Relaxed crystal structures

GeC (Immm), relaxed in r2SCAN+rVV10:
{"group": "Immm", "cell": {"a": 2.522, "b": 4.221, "c": 24.189}, "sites": [["Ge", "4i", 0, 0, 0.0527], ["Ge", "4j", 0.5, 0, 0.3898], ["C", "8l", 0, 0.3326, 0.2499]]}

GeC (P-3), relaxed in r2SCAN+rVV10:
{"group": "P-3", "cell": {"a": 4.193, "c": 78.723}, "sites": [["Ge", "2c", 0, 0, 0.0156], ["Ge", "2d", "1/3", "2/3", 0.0252], ["Ge", "2d", "1/3", "2/3", 0.0564], ["Ge", "2d", "2/3", "1/3", 0.066], ["Ge", "2d", "2/3", "1/3", 0.0972], ["Ge", "2c", 0, 0, 0.1068], ["Ge", "2c", 0, 0, 0.138], ["Ge", "2d", "1/3", "2/3", 0.1476], ["Ge", "2d", "1/3", "2/3", 0.1788], ["Ge", "2d", "2/3", "1/3", 0.1884], ["Ge", "2d", "2/3", "1/3", 0.2197], ["Ge", "2c", 0, 0, 0.2292], ["Ge", "2c", 0, 0, 0.2605], ["Ge", "2d", "1/3", "2/3", 0.27], ["Ge", "2d", "1/3", "2/3", 0.3014], ["Ge", "2d", "2/3", "1/3", 0.3108], ["Ge", "2d", "2/3", "1/3", 0.3425], ["Ge", "2c", 0, 0, 0.3513], ["C", "2c", 0, 0, 0.3943], ["C", "2d", "1/3", "2/3", 0.3943], ["C", "2d", "2/3", "1/3", 0.3943], ["C", "6g", 0.3334, 0, 0.3943], ["C", "2c", 0, 0, 0.4366], ["C", "2d", "1/3", "2/3", 0.4366], ["C", "2d", "2/3", "1/3", 0.4366], ["C", "6g", 0.6667, 0, 0.4366], ["C", "2c", 0, 0, 0.4789], ["C", "2d", "1/3", "2/3", 0.4789], ["C", "2d", "2/3", "1/3", 0.4789], ["C", "6g", 0.3333, 0, 0.4789]]}

GeC (Pmma), relaxed in r2SCAN+rVV10:
{"group": "Pmma", "cell": {"a": 4.185, "b": 3.974, "c": 80.472}, "sites": [["Ge", "2e", 0.25, 0, 0.0084], ["Ge", "2f", 0.25, 0.5, 0.0262], ["Ge", "2f", 0.75, 0.5, 0.043], ["Ge", "2e", 0.75, 0, 0.0608], ["Ge", "2e", 0.25, 0, 0.0776], ["Ge", "2f", 0.25, 0.5, 0.0954], ["Ge", "2f", 0.75, 0.5, 0.1122], ["Ge", "2e", 0.75, 0, 0.13], ["Ge", "2e", 0.25, 0, 0.1468], ["Ge", "2f", 0.25, 0.5, 0.1646], ["Ge", "2f", 0.75, 0.5, 0.1814], ["Ge", "2e", 0.75, 0, 0.1992], ["Ge", "2e", 0.25, 0, 0.216], ["Ge", "2f", 0.25, 0.5, 0.2338], ["Ge", "2f", 0.75, 0.5, 0.2506], ["Ge", "2e", 0.75, 0, 0.2684], ["Ge", "2e", 0.25, 0, 0.2852], ["Ge", "2f", 0.25, 0.5, 0.3029], ["Ge", "2f", 0.75, 0.5, 0.3198], ["Ge", "2e", 0.75, 0, 0.3372], ["C", "4i", 0.0848, 0, 0.3544], ["C", "4i", 0.5799, 0, 0.3699], ["C", "4i", 0.0827, 0, 0.3852], ["C", "4i", 0.5833, 0, 0.4005], ["C", "4i", 0.0825, 0, 0.4158], ["C", "4i", 0.5827, 0, 0.4311], ["C", "4i", 0.083, 0, 0.4464], ["C", "4i", 0.5828, 0, 0.4617], ["C", "4i", 0.0827, 0, 0.477], ["C", "4i", 0.5829, 0, 0.4923]]}

GeC (P21/m), relaxed in r2SCAN+rVV10:
{"group": "P2_1/m", "cell": {"a": 3.978, "b": 4.184, "c": 78.041, "beta": 90.86}, "sites": [["Ge", "2e", 0.0026, 0.25, 0.0087], ["Ge", "2e", 0.508, 0.25, 0.027], ["Ge", "2e", 0.5132, 0.75, 0.0444], ["Ge", "2e", 0.0186, 0.75, 0.0627], ["Ge", "2e", 0.0237, 0.25, 0.08], ["Ge", "2e", 0.5291, 0.25, 0.0983], ["Ge", "2e", 0.5342, 0.75, 0.1157], ["Ge", "2e", 0.0397, 0.75, 0.134], ["Ge", "2e", 0.0448, 0.25, 0.1514], ["Ge", "2e", 0.5502, 0.25, 0.1697], ["Ge", "2e", 0.5553, 0.75, 0.1871], ["Ge", "2e", 0.0607, 0.75, 0.2054], ["Ge", "2e", 0.0657, 0.25, 0.2227], ["Ge", "2e", 0.5711, 0.25, 0.241], ["Ge", "2e", 0.5758, 0.75, 0.2584], ["Ge", "2e", 0.0812, 0.75, 0.2767], ["Ge", "2e", 0.0875, 0.25, 0.2941], ["Ge", "2e", 0.5928, 0.25, 0.3123], ["Ge", "2e", 0.5788, 0.75, 0.3296], ["Ge", "2e", 0.0824, 0.75, 0.3478], ["C", "4f", 0.1755, 0.0849, 0.3649], ["C", "4f", 0.2982, 0.58, 0.3797], ["C", "4f", 0.4302, 0.0827, 0.394], ["C", "4f", 0.5684, 0.5834, 0.4083], ["C", "4f", 0.7097, 0.0826, 0.4225], ["C", "4f", 0.8524, 0.5827, 0.4366], ["C", "4f", 0.9961, 0.083, 0.4507], ["C", "4f", 0.1401, 0.5828, 0.4648], ["C", "4f", 0.284, 0.0827, 0.4789], ["C", "4f", 0.4279, 0.5829, 0.493]]}

GeC (R-3m), relaxed in r2SCAN+rVV10:
{"group": "R-3m", "cell": {"a": 3.219, "c": 16.356}, "sites": [["C", "6c", 0, 0, 0.0481], ["Ge", "6c", 0, 0, 0.4252]]}

SiC (R-3m), relaxed in r2SCAN+rVV10:
{"group": "R-3m", "cell": {"a": 3.08, "c": 15.95}, "sites": [["C", "6c", 0, 0, 0.0508], ["Si", "6c", 0, 0, 0.4255]]}

GeC (C2/m), relaxed in r2SCAN+rVV10:
{"group": "C2/m", "cell": {"a": 6.829, "b": 4.183, "c": 90.017, "beta": 89.77}, "sites": [["Ge", "4i", 0.1694, 0, 0.0044], ["Ge", "4i", 0.1697, 0, 0.0316], ["Ge", "4i", 0.5086, 0, 0.0405], ["Ge", "4i", 0.5089, 0, 0.0677], ["Ge", "4i", 0.8478, 0, 0.0765], ["Ge", "4i", 0.8481, 0, 0.1038], ["Ge", "4i", 0.187, 0, 0.1126], ["Ge", "4i", 0.1872, 0, 0.1398], ["Ge", "4i", 0.5261, 0, 0.1486], ["Ge", "4i", 0.5263, 0, 0.1759], ["Ge", "4i", 0.8652, 0, 0.1847], ["Ge", "4i", 0.8654, 0, 0.2119], ["Ge", "4i", 0.2043, 0, 0.2207], ["Ge", "4i", 0.2046, 0, 0.248], ["Ge", "4i", 0.5435, 0, 0.2568], ["Ge", "4i", 0.5441, 0, 0.284], ["Ge", "4i", 0.8832, 0, 0.2929], ["Ge", "4i", 0.8819, 0, 0.3201], ["Ge", "4i", 0.2227, 0, 0.329], ["Ge", "4i", 0.3045, 0, 0.355], ["C", "8j", 0.2756, 0.3335, 0.3698], ["C", "8j", 0.269, 0.17, 0.3837], ["C", "8j", 0.2647, 0.3326, 0.3974], ["C", "8j", 0.2611, 0.167, 0.4111], ["C", "8j", 0.2582, 0.3326, 0.4248], ["C", "8j", 0.256, 0.1672, 0.4384], ["C", "8j", 0.2542, 0.3328, 0.4521], ["C", "8j", 0.2528, 0.1673, 0.4658], ["C", "8j", 0.2516, 0.3328, 0.4795], ["C", "8j", 0.2505, 0.1673, 0.4932]]}

GeC (P21/m), relaxed in r2SCAN+rVV10:
{"group": "P2_1/m", "cell": {"a": 3.971, "b": 4.169, "c": 31.501, "beta": 89.88}, "sites": [["Ge", "2e", -0.0005, 0.25, 0.0216], ["Ge", "2e", 0.4988, 0.25, 0.067], ["Ge", "2e", 0.4976, 0.75, 0.1101], ["Ge", "2e", -0.0032, 0.75, 0.1555], ["Ge", "2e", -0.0027, 0.25, 0.1986], ["Ge", "2e", 0.4964, 0.25, 0.2439], ["Ge", "2e", 0.476, 0.75, 0.2869], ["Ge", "2e", 0.9735, 0.75, 0.3318], ["C", "4f", 0.0602, 0.0848, 0.3743], ["C", "4f", 0.1775, 0.5802, 0.411], ["C", "4f", 0.3035, 0.0825, 0.4467], ["C", "4f", 0.4341, 0.5831, 0.4823]]}

GeC (C2/m), relaxed in r2SCAN+rVV10:
{"group": "C2/m", "cell": {"a": 7.258, "b": 4.19, "c": 53.272, "beta": 94}, "sites": [["Ge", "4i", 0.0119, 0, 0.0231], ["Ge", "4i", 0.1127, 0, 0.2195], ["Ge", "4i", 0.1356, 0, 0.2659], ["Ge", "4i", 0.1931, 0, 0.341], ["Ge", "4i", 0.2278, 0, 0.7947], ["Ge", "4i", 0.2518, 0, 0.8409], ["Ge", "4i", 0.2905, 0, 0.9165], ["Ge", "4i", 0.3141, 0, 0.9627], ["Ge", "4i", 0.3836, 0, 0.0979], ["Ge", "4i", 0.4075, 0, 0.1447], ["Ge", "4i", 0.4763, 0, 0.2802], ["Ge", "4i", 0.5194, 0, 0.3275], ["C", "8j", 0.0347, 0.1667, 0.4052], ["C", "8j", 0.0671, 0.3333, 0.4684], ["C", "8j", 0.0995, 0.1667, 0.5316], ["C", "8j", 0.1319, 0.3332, 0.5948], ["C", "8j", 0.2015, 0.3334, 0.4052], ["C", "8j", 0.2338, 0.1667, 0.4684]]}
